Relaxed structures from a DFT study of the aqueous oxidation of the Si-H bond of Si(GeH3)(SiH3)2-H (a cluster model of SiGe) by H2O2; 3 further explicit waters, one-step oxidation

They can include metastable forms and fragments. Learned potentials proposed many of the starting structures.

The reactants' complex (1 Ge, 18 H, 5 O and 3 Si atoms, singlet), relaxed in B3LYP-D4 in a continuum of water:
27
pbc="F F F"
Si -0.731 3.623 -0.185
Si -0.675 1.315 0.226
Si -0.984 0.912 2.515
Ge -2.418 0.254 -1.028
H 0.639 0.774 -0.209
O 1.68 -1.38 1.942
O 2.86 -2.02 1.406
O -0.15 -2.587 0.382
O 3.042 -0.726 -0.957
O 0.706 -1.7 -2.111
H -2.037 4.178 0.259
H 0.352 4.329 0.551
H -0.572 3.91 -1.636
H 0.135 1.471 3.319
H -2.246 1.564 2.958
H -1.092 -0.543 2.796
H -1.989 0.063 -2.499
H -3.697 1.116 -1.005
H -2.768 -1.132 -0.446
H 0.947 -1.82 1.426
H 2.997 -1.536 0.544
H -1.061 -2.284 0.521
H 0.08 -2.283 -0.526
H 3.8 -0.997 -1.497
H 2.249 -1.044 -1.447
H 0.109 -1.057 -2.528
H 0.823 -2.401 -2.771

The products' complex (1 Ge, 18 H, 5 O and 3 Si atoms, singlet), relaxed in B3LYP-D4 in a continuum of water:
27
pbc="F F F"
Si -0.731 -2.711 1.694
Si 0.521 -1.176 0.435
Si 2.743 -1.908 0.179
Ge -0.468 -0.981 -1.747
H 0.997 1.036 0.895
O 0.475 0.268 1.279
O 1.782 2.299 0.212
O -2.423 2.255 -0.726
O 0.013 3.018 -1.717
O -1.963 1.383 1.829
H -0.774 -4.016 0.982
H -0.133 -2.924 3.04
H -2.125 -2.222 1.873
H 2.767 -3.199 -0.56
H 3.536 -0.912 -0.59
H 3.401 -2.107 1.499
H -1.97 -0.629 -1.67
H 0.232 0.1 -2.598
H -0.339 -2.327 -2.495
H -1.084 0.949 1.7
H 2.593 1.999 -0.225
H -2.665 1.464 -1.232
H -0.872 2.744 -1.363
H 0.169 2.422 -2.466
H 1.177 2.583 -0.524
H -2.301 1.928 0.201
H -2.558 0.665 2.095
